Relaxed structures: Pnma SrV2O6(100) on R-3m Bi2Se3(0001)

2 cells of SrV2O6(100) on 6 of Bi2Se3(0001), with [010] along [10-10]; the film is strained by −0.8% and −1.5% in the plane and +1.4% along its normal. The learned potential PET-MAD placed the film on the substrate, for up to three pairs of terminations. DFT then relaxed up to 6 Å on each side of the interface, with the rest of the substrate held and the rest of the film rigid, and the same atoms of each slab alone.

The interface (36 Bi, 96 O, 54 Se, 16 Sr and 32 V atoms), relaxed in r2SCAN+rVV10:
234
Lattice="0 7.1838 0 -12.4427 0 0 0 0 64.8" pbc="T T F"
Se -12.434 0.007 6.9
Se -8.287 0.007 6.9
Se -4.139 0.007 6.9
Se -10.361 3.599 6.9
Se -6.213 3.599 6.9
Se -2.066 3.599 6.9
Bi -10.363 1.204 8.439
Bi -6.215 1.204 8.439
Bi -2.067 1.204 8.439
Bi -12.436 4.795 8.439
Bi -8.289 4.795 8.439
Bi -4.141 4.795 8.439
Se -12.438 2.398 10.375
Se -8.29 2.398 10.375
Se -4.143 2.398 10.375
Se -10.364 5.99 10.375
Se -6.216 5.99 10.375
Se -2.069 5.99 10.375
Bi -8.295 0 12.294
Bi -4.148 0 12.294
Bi 0 0 12.294
Bi -10.369 3.592 12.294
Bi -6.221 3.592 12.294
Bi -2.074 3.592 12.294
Se -10.369 1.197 13.853
Se -6.221 1.197 13.853
Se -2.074 1.197 13.853
Se -8.295 4.789 13.853
Se -4.148 4.789 13.853
Se 0 4.789 13.853
Se -8.295 2.395 16.6
Se -4.148 2.395 16.6
Se 0 2.395 16.6
Se -10.369 5.986 16.6
Se -6.221 5.986 16.6
Se -2.074 5.986 16.6
Bi -8.295 0 18.159
Bi -4.148 0 18.159
Bi 0 0 18.159
Bi -10.369 3.592 18.159
Bi -6.221 3.592 18.159
Bi -2.074 3.592 18.159
Se -10.369 1.197 20.094
Se -6.221 1.197 20.094
Se -2.074 1.197 20.094
Se -8.295 4.789 20.094
Se -4.148 4.789 20.094
Se 0 4.789 20.094
Bi -8.295 2.395 22.029
Bi -4.148 2.395 22.029
Bi 0 2.395 22.029
Bi -10.369 5.986 22.029
Bi -6.221 5.986 22.029
Bi -2.074 5.986 22.029
Se -8.295 0 23.588
Se -4.148 0 23.588
Se 0 0 23.588
Se -10.369 3.592 23.588
Se -6.221 3.592 23.588
Se -2.074 3.592 23.588
Se -10.369 1.197 26.335
Se -6.221 1.197 26.335
Se -2.074 1.197 26.335
Se -8.295 4.789 26.335
Se -4.148 4.789 26.335
Se 0 4.789 26.335
Bi -8.295 2.395 27.893
Bi -4.148 2.395 27.893
Bi 0 2.395 27.893
Bi -10.369 5.986 27.893
Bi -6.221 5.986 27.893
Bi -2.074 5.986 27.893
Se -0.004 0.008 29.8
Se -10.371 3.602 29.826
Se -6.242 3.566 29.811
Se -2.082 3.598 29.815
Se -8.262 7.164 29.813
Se -4.164 7.174 29.821
Bi -10.353 1.163 31.708
Bi -2.089 1.173 31.729
Bi -6.224 1.197 31.785
Bi -8.306 4.781 31.777
Bi -4.165 4.782 31.75
Bi -0.005 4.782 31.76
Se -12.407 2.371 33.175
Se -8.313 2.378 33.313
Se -4.131 2.388 33.332
Se -10.371 5.977 33.309
Se -6.223 5.978 33.328
Se -2.142 5.977 33.269
O -0.417 0.458 35.215
O -0.416 4.291 35.219
V -0.76 0.57 36.757
V -0.761 4.178 36.76
O -2.432 0.577 36.986
O -2.434 4.171 36.989
O -0.3 2.374 37.156
O -0.324 5.966 37.225
O -5.58 0.569 37.774
O -5.58 4.171 37.774
Sr -3.783 2.373 38.052
Sr -3.77 5.966 38.075
O -12.204 0.581 38.642
O -12.206 4.168 38.642
O -8.043 0.571 38.856
O -8.043 4.166 38.856
V -0.175 2.374 39.108
V -0.181 5.967 39.135
V -6.449 0.573 39.188
V -6.449 4.165 39.188
O -1.693 2.374 39.626
O -6.132 2.369 39.714
O -6.13 5.961 39.72
O -1.692 5.968 39.676
O -3.9 0.587 39.942
O -3.9 4.17 39.942
Sr -9.918 0.577 40.492
O -11.574 2.375 40.471
Sr -9.917 4.164 40.493
O -11.555 5.967 40.477
O -6.364 0.572 41.306
O -6.365 4.163 41.306
O -8.44 2.364 41.412
O -8.441 5.957 41.411
V -3.682 0.588 41.582
V -3.682 4.178 41.582
V -6.813 2.367 41.686
V -6.815 5.959 41.685
O -2.067 0.586 41.912
O -4.178 2.385 41.94
O -2.067 4.167 41.912
O -4.171 5.976 41.938
O -11.173 0.612 42.642
O -11.173 4.204 42.642
Sr -0.535 2.377 42.905
Sr -0.535 5.969 42.905
O -6.592 2.354 43.336
O -6.592 5.946 43.336
O -4.45 0.594 43.517
O -4.45 4.186 43.517
O -8.809 0.48 43.767
O -8.809 4.072 43.767
V -4.148 2.403 44.011
V -4.148 5.995 44.011
V -10.368 0.607 44.134
V -10.368 4.199 44.134
O -2.589 2.276 44.377
O -2.589 5.868 44.377
O -10.673 2.389 44.629
O -10.673 5.981 44.629
O -0.378 0.554 44.807
O -0.378 4.146 44.807
Sr -6.756 0.583 45.237
Sr -6.756 4.175 45.237
O -4.951 2.408 45.504
O -4.951 6 45.504
O -10.398 0.599 46.212
O -8.313 2.335 46.245
O -10.398 4.191 46.212
O -8.313 5.927 46.245
V -0.591 0.555 46.464
V -0.591 4.147 46.464
V -9.922 2.409 46.578
V -9.922 6.001 46.578
O -2.2 0.634 46.795
O -0.114 2.365 46.832
O -2.2 4.226 46.795
O -0.114 5.957 46.832
O -5.561 0.557 47.54
O -5.561 4.149 47.54
Sr -3.757 2.382 47.802
Sr -3.757 5.974 47.802
O -10.133 2.41 48.236
O -10.133 6.002 48.236
O -12.282 0.574 48.414
O -12.282 4.166 48.414
O -7.927 0.691 48.659
O -7.927 4.283 48.659
V -0.143 2.356 48.91
V -0.143 5.948 48.91
V -6.369 0.558 49.029
V -6.369 4.15 49.029
O -1.702 2.49 49.277
O -1.702 6.082 49.277
O -6.064 2.37 49.524
O -6.064 5.962 49.524
O -3.91 0.615 49.705
O -3.91 4.207 49.705
Sr -9.979 0.587 50.14
Sr -9.979 4.179 50.14
O -11.783 2.352 50.402
O -11.783 5.944 50.402
O -6.353 0.579 51.089
O -8.458 2.385 51.122
O -6.353 4.171 51.089
O -8.458 5.976 51.122
V -3.675 0.6 51.354
V -6.84 2.377 51.447
V -3.675 4.192 51.354
V -6.84 5.969 51.447
O -2.051 0.604 51.632
O -2.051 4.196 51.632
O -4.122 2.395 51.733
O -4.122 5.987 51.733
O -11.382 0.59 52.598
Sr -0.569 2.391 52.584
O -11.382 4.182 52.598
Sr -0.569 5.982 52.584
O -6.608 2.383 53.078
O -6.608 5.975 53.078
O -4.37 0.599 53.306
O -4.37 4.191 53.306
O -8.833 0.59 53.445
O -8.833 4.182 53.445
V -4.056 2.395 53.84
V -4.056 5.987 53.84
V -10.347 0.588 53.974
V -10.347 4.18 53.974
O -2.464 2.398 54.19
O -2.464 5.989 54.19
O -10.761 2.385 54.434
O -10.761 5.977 54.434
Sr -6.755 0.592 54.951
Sr -6.755 4.184 54.951
O -4.934 2.395 55.247
O -4.934 5.987 55.247
O -10.201 0.59 55.916
O -10.201 4.182 55.916
O -8.062 2.389 56.04
O -8.062 5.981 56.04
V -9.722 2.386 56.358
V -9.722 5.978 56.358
O -9.95 2.387 57.911
O -9.95 5.979 57.911

The strained slab of Pnma SrV2O6(100) alone (96 O, 16 Sr and 32 V atoms), relaxed in r2SCAN+rVV10:
144
Lattice="0 7.1838 0 -12.4427 0 0 0 0 35.84" pbc="T T F"
O -0.55 0.578 6.529
O -0.55 4.17 6.529
V -0.795 0.578 8.082
V -0.795 4.17 8.082
O -2.457 0.578 8.399
O -2.457 4.17 8.399
O -0.324 2.374 8.528
O -0.324 5.966 8.528
O -5.586 0.574 9.189
O -5.586 4.166 9.189
Sr -3.771 2.374 9.478
Sr -3.771 5.966 9.478
O -12.198 0.578 10.004
O -12.198 4.17 10.004
O -8.051 0.573 10.257
O -8.051 4.165 10.257
V -0.176 2.373 10.469
V -0.176 5.965 10.469
V -6.46 0.573 10.597
V -6.46 4.165 10.597
O -1.688 2.375 11.009
O -1.688 5.967 11.009
O -6.146 2.369 11.131
O -6.146 5.961 11.131
O -3.905 0.583 11.353
O -3.905 4.175 11.353
O -11.576 2.375 11.841
O -11.576 5.967 11.841
Sr -9.946 0.575 11.865
Sr -9.946 4.167 11.865
O -6.387 0.572 12.711
O -6.387 4.164 12.711
O -8.466 2.365 12.818
O -8.466 5.957 12.818
V -3.678 0.589 12.988
V -3.678 4.181 12.988
V -6.84 2.367 13.084
V -6.84 5.959 13.084
O -2.06 0.582 13.309
O -4.166 2.386 13.344
O -2.06 4.174 13.309
O -4.166 5.977 13.344
O -11.18 0.613 14.04
O -11.18 4.205 14.04
Sr -0.542 2.378 14.303
Sr -0.542 5.97 14.303
O -6.599 2.355 14.734
O -6.599 5.947 14.734
O -4.457 0.595 14.914
O -4.457 4.187 14.914
O -8.816 0.481 15.164
O -8.816 4.073 15.164
V -4.155 2.404 15.409
V -4.155 5.996 15.409
V -10.375 0.608 15.532
V -10.375 4.2 15.532
O -2.595 2.277 15.774
O -2.595 5.869 15.774
O -10.679 2.39 16.026
O -10.679 5.982 16.026
O -0.384 0.555 16.205
O -0.384 4.146 16.205
Sr -6.763 0.584 16.635
Sr -6.763 4.176 16.635
O -4.958 2.409 16.902
O -4.958 6.001 16.902
O -10.404 0.6 17.61
O -8.32 2.336 17.643
O -10.404 4.192 17.61
O -8.32 5.928 17.643
V -0.598 0.556 17.862
V -0.598 4.148 17.862
V -9.929 2.41 17.976
V -9.929 6.002 17.976
O -2.207 0.635 18.193
O -0.12 2.366 18.23
O -2.207 4.227 18.193
O -0.12 5.958 18.23
O -5.568 0.558 18.938
O -5.568 4.15 18.938
Sr -3.764 2.383 19.199
Sr -3.764 5.975 19.199
O -10.14 2.411 19.634
O -10.14 6.003 19.634
O -12.288 0.575 19.812
O -12.288 4.167 19.812
O -7.934 0.692 20.056
O -7.934 4.284 20.056
V -0.15 2.357 20.308
V -0.15 5.949 20.308
V -6.376 0.559 20.426
V -6.376 4.151 20.426
O -1.709 2.491 20.675
O -1.709 6.083 20.675
O -6.071 2.371 20.922
O -6.071 5.963 20.922
O -3.917 0.616 21.102
O -3.917 4.208 21.102
Sr -9.986 0.588 21.538
Sr -9.986 4.18 21.538
O -11.789 2.353 21.799
O -11.789 5.945 21.799
O -6.36 0.58 22.486
O -8.465 2.386 22.52
O -6.36 4.172 22.486
O -8.465 5.977 22.52
V -3.682 0.601 22.752
V -6.847 2.378 22.844
V -3.682 4.193 22.752
V -6.847 5.97 22.844
O -2.058 0.605 23.029
O -2.058 4.197 23.029
O -4.128 2.396 23.131
O -4.128 5.988 23.131
O -11.389 0.591 23.995
Sr -0.575 2.392 23.982
O -11.389 4.183 23.995
Sr -0.575 5.984 23.982
O -6.615 2.384 24.476
O -6.615 5.976 24.476
O -4.377 0.6 24.703
O -4.377 4.191 24.703
O -8.84 0.591 24.843
O -8.84 4.183 24.843
V -4.062 2.396 25.238
V -4.062 5.988 25.238
V -10.354 0.589 25.371
V -10.354 4.181 25.371
O -2.471 2.399 25.588
O -2.471 5.99 25.588
O -10.768 2.386 25.832
O -10.768 5.978 25.832
Sr -6.762 0.593 26.349
Sr -6.762 4.185 26.349
O -4.941 2.396 26.645
O -4.941 5.988 26.645
O -10.208 0.591 27.314
O -10.208 4.183 27.314
O -8.068 2.39 27.438
O -8.068 5.982 27.438
V -9.729 2.387 27.755
V -9.729 5.979 27.755
O -9.957 2.388 29.309
O -9.957 5.98 29.309
